Relaxed structures from a DFT study of a free-standing (111) film of 8 cation layers cut from monoclinic (P21/c) HfO2; with 4 × (O replaced by 2 F) on each face per 49 Å² cell

They can include metastable forms, forms that only their symmetry keeps from distorting, and reference structures, such as a clean host or a free molecule. Many lattices were held, and may come from another functional. Learned potentials proposed many of the starting structures, and made any amorphous part.

A film (16 F, 32 Hf and 56 O atoms), relaxed in r2SCAN+rVV10:
104
Lattice="7.2621 0 0 -3.1046 6.6914 0 0 0 37.8" pbc="T T F"
F 4.996 0.738 6.977
F 1.371 1.838 7.157
F 3.97 4.419 7.374
F -0.949 5.89 7.838
F -1.006 2.74 8.334
F 1.639 5.241 8.307
F 7.066 0.25 8.658
O 3.525 2.05 8.745
Hf 1.717 1.044 8.845
Hf 5.035 0.725 8.862
Hf 3.281 4.006 9.085
Hf -0.26 4.432 9.149
O 1.318 3.106 9.583
O 5.119 4.439 9.887
O 0.148 6.509 9.927
F 2.768 5.742 10.394
O 5.617 1.636 10.678
O 1.106 0.897 10.941
O 3.297 3.246 11.2
O -0.11 4.302 11.31
Hf 5.227 3.366 11.731
Hf 1.413 2.862 11.776
Hf 6.532 0.269 12.013
Hf -0.459 6.4 11.979
O -2.38 5.466 12.419
O 1.505 6.559 12.571
O -0.453 2.177 12.833
O 2.334 1.424 13.075
O 1.864 3.934 13.474
O 4.66 3.215 13.767
O -0.395 5.498 13.945
O 3.46 6.65 14.169
Hf 1.554 5.662 14.517
Hf -2.303 5.185 14.611
Hf 2.801 2.51 14.748
Hf 6.193 2.032 14.866
O 4.296 1.053 15.21
O 0.897 2.175 15.402
O 3.102 4.483 15.608
O -1.378 3.755 15.904
O -1.81 6.255 16.279
O 0.959 5.51 16.562
O 6.271 1.127 16.791
O 2.873 2.248 16.97
Hf 0.975 1.281 17.338
Hf 4.357 0.784 17.421
Hf 2.502 4.322 17.649
Hf -0.887 4.819 17.575
O 0.598 3.355 18.019
O 4.461 4.484 18.209
O 2.51 0.093 18.426
O 2.182 6.043 18.708
O 4.851 1.858 19.092
O 0.365 1.117 19.374
O 2.571 3.417 19.591
O -0.828 4.546 19.781
Hf 0.657 3.082 20.225
Hf 4.53 3.579 20.151
Hf 5.78 0.425 20.379
Hf -1.204 6.62 20.463
O 4.16 5.653 20.831
O 3.867 0.083 21.009
O 6.074 2.391 21.238
O 1.58 1.646 21.522
O 1.149 4.146 21.896
O 3.93 3.418 22.192
O -1.126 5.726 22.398
O 5.842 0.157 22.59
Hf 0.84 5.869 22.934
Hf 4.232 5.391 23.052
Hf 2.074 2.716 23.189
Hf 5.479 2.239 23.284
O 3.572 1.251 23.631
O 0.166 2.402 23.856
O 2.373 4.686 24.033
O 5.169 3.967 24.326
O -2.563 6.477 24.726
O 0.224 5.723 24.967
O 5.528 1.341 25.229
O 2.15 2.434 25.381
Hf 3.606 0.94 25.787
Hf 0.23 1.5 25.821
Hf -1.643 5.039 26.024
Hf 1.806 4.534 26.069
O -0.119 3.598 26.49
O 3.735 4.654 26.6
O 1.77 0.312 26.86
O 1.417 6.264 27.122
F 4.265 2.158 27.406
O -0.378 1.392 27.873
O 1.914 3.461 27.913
O -1.548 4.794 28.217
Hf 0.03 3.468 28.651
Hf 3.752 3.894 28.716
Hf 5.102 0.484 28.938
Hf 1.158 0.165 28.955
F 3.072 0.96 29.143
O 3.508 5.85 29.055
F 5.393 2.66 29.493
F 0.777 5.161 29.466
F 0.72 2.011 29.962
F 3.063 3.483 30.427
F -1.599 6.06 30.641
F 5.144 0.472 30.823

A film (16 F, 32 Hf and 56 O atoms), relaxed in r2SCAN+rVV10:
104
Lattice="7.2621 0 0 -3.1046 6.6914 0 0 0 37.7" pbc="T T F"
F 4.728 0.75 7.006
F 1.703 1.917 7.064
F 3.917 4.363 7.361
F -0.991 5.863 7.729
F -0.933 2.78 8.125
F 1.569 5.191 8.124
F -0.139 0.344 8.31
Hf 1.722 1.007 8.723
F 3.618 2.108 8.751
Hf 5.127 0.624 8.86
Hf -0.243 4.405 9.012
Hf 3.236 4.175 9.122
O 1.367 3.074 9.47
O 5.16 4.44 9.782
O 0.155 6.589 9.773
O 2.816 5.854 10.177
O 5.658 1.71 10.517
O 1.104 0.884 10.794
O 3.323 3.223 11.092
O -0.065 4.33 11.173
Hf 5.259 3.393 11.63
Hf 1.412 2.853 11.666
Hf 6.514 0.229 11.827
Hf -0.458 6.409 11.86
O -2.365 5.464 12.296
O 1.488 6.607 12.454
O -0.45 2.19 12.691
O 2.314 1.423 12.956
O 1.88 3.946 13.34
O 4.662 3.217 13.648
O -0.39 5.496 13.812
O 3.459 6.644 14.033
Hf 1.56 5.672 14.39
Hf -2.303 5.191 14.488
Hf 2.807 2.516 14.627
Hf 6.199 2.026 14.724
O 4.295 1.057 15.084
O 0.9 2.184 15.273
O 3.105 4.487 15.484
O -1.374 3.753 15.776
O -1.8 6.262 16.148
O 0.964 5.515 16.433
O 6.276 1.122 16.657
O 2.876 2.254 16.842
Hf 0.976 1.287 17.209
Hf 4.361 0.79 17.293
Hf -0.883 4.821 17.443
Hf 2.506 4.329 17.523
O 0.602 3.36 17.891
O 4.464 4.494 18.081
O 2.513 0.098 18.296
O 2.182 6.048 18.582
O 4.858 1.867 18.962
O 0.368 1.123 19.245
O 2.576 3.421 19.463
O -0.824 4.551 19.652
Hf 4.534 3.586 20.023
Hf 0.661 3.087 20.097
Hf 5.784 0.432 20.251
Hf -1.2 6.626 20.332
O 4.163 5.659 20.702
O 3.87 0.093 20.881
O 6.077 2.398 21.11
O 1.582 1.651 21.394
O 1.154 4.154 21.766
O 3.934 3.424 22.064
O -1.122 5.73 22.268
O 5.845 0.164 22.462
Hf 0.843 5.876 22.806
Hf 4.235 5.398 22.924
Hf 2.077 2.723 23.061
Hf 5.482 2.246 23.155
O 3.575 1.258 23.503
O 0.169 2.411 23.727
O 2.376 4.693 23.905
O 5.172 3.974 24.198
O -2.558 6.485 24.596
O 0.227 5.731 24.839
O 5.531 1.348 25.101
O 2.153 2.442 25.253
Hf 3.608 0.948 25.659
Hf 0.233 1.508 25.693
Hf 1.809 4.542 25.941
Hf -1.639 5.047 25.896
O -0.116 3.606 26.362
O 3.738 4.663 26.471
O 1.773 0.32 26.732
O 1.418 6.272 26.994
F 4.268 2.166 27.278
O -0.375 1.4 27.745
O 1.917 3.47 27.785
O -1.545 4.803 28.089
Hf 0.034 3.477 28.524
Hf 3.755 3.903 28.588
Hf 1.161 0.173 28.828
Hf 5.105 0.493 28.809
O 3.511 5.858 28.927
F 3.075 0.968 29.015
F 0.778 5.167 29.342
F 5.397 2.667 29.365
F 0.723 2.019 29.835
F 3.068 3.492 30.3
F -1.598 6.071 30.516
F 5.146 0.479 30.694

A film (16 F, 32 Hf and 56 O atoms), relaxed in r2SCAN+rVV10:
104
Lattice="7.2621 0 0 -3.1046 6.6914 0 0 0 39.2" pbc="T T F"
F 4.994 0.757 6.986
F 1.379 1.854 7.163
F 3.971 4.436 7.381
F -0.944 5.908 7.844
F -1.002 2.761 8.337
F 1.642 5.26 8.315
F 7.069 0.271 8.662
O 3.529 2.069 8.757
Hf 5.039 0.743 8.871
Hf 1.721 1.062 8.852
Hf 3.284 4.025 9.094
Hf -0.257 4.451 9.157
O 1.321 3.124 9.591
O 5.122 4.458 9.896
O 0.151 6.527 9.936
F 2.773 5.764 10.401
O 5.62 1.656 10.688
O 1.109 0.916 10.95
O 3.3 3.268 11.211
O -0.107 4.321 11.32
Hf 5.23 3.386 11.741
Hf 1.417 2.881 11.787
Hf 6.535 0.288 12.023
Hf -0.456 6.419 11.989
O -2.376 5.486 12.429
O 1.509 6.576 12.581
O -0.45 2.196 12.844
O 2.338 1.443 13.085
O 1.865 3.951 13.487
O 4.663 3.234 13.778
O -0.392 5.519 13.956
O 3.464 6.668 14.18
Hf 1.557 5.68 14.528
Hf -2.3 5.203 14.622
Hf 2.804 2.527 14.76
Hf 6.196 2.05 14.877
O 4.299 1.071 15.222
O 0.901 2.191 15.415
O 3.106 4.5 15.62
O -1.372 3.773 15.914
O -1.809 6.272 16.293
O 0.963 5.528 16.574
O 6.273 1.146 16.804
O 2.875 2.265 16.984
Hf 4.361 0.8 17.433
Hf 0.977 1.298 17.353
Hf -0.883 4.836 17.587
Hf 2.505 4.341 17.663
O 0.602 3.373 18.033
O 4.467 4.494 18.219
O 2.513 0.108 18.44
O 2.186 6.06 18.721
O 4.853 1.871 19.107
O 0.367 1.134 19.389
O 2.574 3.441 19.606
O -0.826 4.562 19.797
Hf 0.659 3.099 20.24
Hf 4.537 3.589 20.159
Hf 5.78 0.44 20.4
Hf -1.198 6.636 20.477
O 4.165 5.665 20.841
O 3.868 0.102 21.029
O 6.078 2.404 21.258
O 1.601 1.673 21.519
O 1.146 4.168 21.918
O 3.938 3.422 22.202
O -1.126 5.76 22.425
O 5.839 0.162 22.608
Hf 4.232 5.378 23.048
Hf 0.843 5.891 22.97
Hf 2.087 2.736 23.185
Hf 5.477 2.247 23.323
O 3.558 1.277 23.669
O 0.192 2.357 23.84
O 2.393 4.685 24.049
O 5.185 3.979 24.356
O -2.65 6.409 24.747
O 0.27 5.717 24.995
O 5.535 1.359 25.256
O 2.15 2.502 25.423
Hf 0.275 1.452 25.762
Hf 3.58 0.999 25.858
Hf 1.803 4.523 26.065
Hf -1.653 5.074 26.089
O -0.125 3.606 26.478
O 1.816 0.294 26.727
O 3.74 4.66 26.768
O 1.452 6.257 27.125
O 4.113 2.051 27.651
O -0.399 1.371 27.754
O 1.81 3.662 28.054
O -1.497 4.646 28.423
Hf -0.029 3.202 28.55
Hf 5.209 0.631 28.621
Hf 3.731 3.733 28.774
F 3.006 5.653 29.333
F 3.628 0.048 29.816
F 5.656 2.316 29.793
F 0.841 0.704 29.987
F 2.931 2.607 30.125
F 0.187 4.214 30.341
Hf -1.219 5.81 30.375
F 4.596 4.481 30.685
F -0.927 6.035 32.214
